Relaxed structures from a DFT study of Ir on Ti's site in TiN (Fm-3m)

They can include metastable forms and reference structures, such as a clean host or a free molecule. Learned potentials proposed many of the starting structures, and made any amorphous part.

A periodic cell (IrN64Ti63), relaxed in PBEsol:
128
Lattice="0 8.4076 8.4076 8.4076 0 8.4076 8.4076 8.4076 0" pbc="T T T"
Ti 2.121 0.002 2.124
N 2.097 2.101 2.099
N 4.202 4.205 2.105
N 6.306 6.31 2.099
Ti 8.405 6.285 2.123
N 8.405 8.409 2.115
N 4.202 2.107 4.203
N 2.104 4.205 4.203
Ti 4.201 4.206 4.205
N 6.3 4.205 4.203
Ti 8.406 4.205 4.205
N 4.202 6.303 4.203
Ti 6.311 6.315 4.197
N 8.405 6.311 4.201
Ti 10.5 6.315 4.197
N 6.308 8.409 4.201
N 10.503 8.409 4.2
Ti 12.609 8.409 4.205
Ti 6.311 10.503 4.197
N 8.405 10.507 4.201
Ti 10.499 10.503 4.197
Ti 8.406 8.409 4.266
Ti 6.282 0.002 6.282
N 6.306 2.101 6.308
Ti 8.405 2.126 6.282
N 4.202 4.205 6.301
Ti 6.313 4.2 6.313
N 8.405 4.203 6.31
Ti 10.498 4.2 6.313
N 2.097 6.31 6.308
Ti 4.198 6.316 6.314
N 6.303 6.307 6.305
Ti 8.405 6.287 6.285
N 10.508 6.307 6.305
Ti 12.615 6.316 6.314
N 4.199 8.409 6.309
Ti 6.284 8.409 6.285
N 8.406 8.409 6.315
Ti 10.527 8.409 6.284
N 12.612 8.409 6.31
Ti 4.197 10.502 6.314
N 6.303 10.511 6.305
Ti 8.405 10.531 6.286
N 10.508 10.511 6.305
Ti 12.615 10.502 6.314
Ti 6.313 12.618 6.313
N 8.405 12.615 6.31
Ti 10.498 12.618 6.313
Ir 8.406 0.002 8.409
N 8.405 2.116 8.407
Ti 10.53 2.126 8.408
Ti 4.201 4.205 8.406
N 6.308 4.203 8.407
N 10.503 4.203 8.407
Ti 12.609 4.206 8.406
Ti 8.406 4.267 8.406
N 4.199 6.311 8.407
Ti 6.283 6.287 8.408
N 8.406 6.317 8.407
Ti 10.528 6.286 8.408
N 12.612 6.312 8.407
Ti 14.688 6.285 8.409
N 2.112 8.409 8.406
Ti 4.263 8.409 8.406
N 6.314 8.409 8.407
Ti 8.405 8.409 8.405
N 10.497 8.409 8.407
Ti 12.548 8.409 8.406
N 14.7 8.409 8.407
N 4.199 10.507 8.407
Ti 6.283 10.531 8.408
N 8.406 10.501 8.407
Ti 10.528 10.532 8.408
N 12.611 10.507 8.407
Ti 14.688 10.533 8.408
N 6.308 12.615 8.407
Ti 8.406 12.552 8.406
N 10.503 12.615 8.407
N 8.405 14.704 8.406
Ti 10.53 14.692 8.409
Ti 8.404 2.125 10.531
Ti 6.313 4.2 10.501
N 8.405 4.203 10.505
Ti 10.498 4.2 10.501
Ti 4.197 6.316 10.499
N 6.303 6.307 10.509
Ti 8.405 6.287 10.53
N 10.508 6.307 10.509
Ti 12.615 6.316 10.5
N 4.199 8.409 10.505
Ti 6.284 8.409 10.53
N 8.406 8.409 10.498
Ti 10.527 8.409 10.531
N 12.611 8.409 10.505
Ti 14.69 8.409 10.531
Ti 4.197 10.502 10.5
N 6.303 10.511 10.509
Ti 8.405 10.531 10.53
N 10.508 10.511 10.509
Ti 12.615 10.502 10.5
N 14.714 10.508 10.506
Ti 6.312 12.618 10.501
N 8.405 12.615 10.505
Ti 10.498 12.618 10.501
N 12.609 12.613 10.513
N 10.505 14.718 10.506
Ti 8.406 4.206 12.612
Ti 6.311 6.315 12.615
N 8.405 6.312 12.613
Ti 10.5 6.315 12.614
N 6.308 8.409 12.613
Ti 8.406 8.409 12.551
N 10.503 8.409 12.613
Ti 12.608 8.409 12.612
Ti 6.311 10.503 12.615
N 8.405 10.507 12.613
Ti 10.5 10.503 12.615
N 12.609 10.515 12.611
N 10.511 12.613 12.611
Ti 12.608 12.613 12.613
N 14.707 12.613 12.611
N 12.609 14.711 12.611
Ti 8.405 6.285 14.69
N 8.405 8.409 14.703
Ti 10.529 8.409 14.689
N 10.505 10.508 14.716
N 12.609 12.613 14.709
N 14.714 14.717 14.715
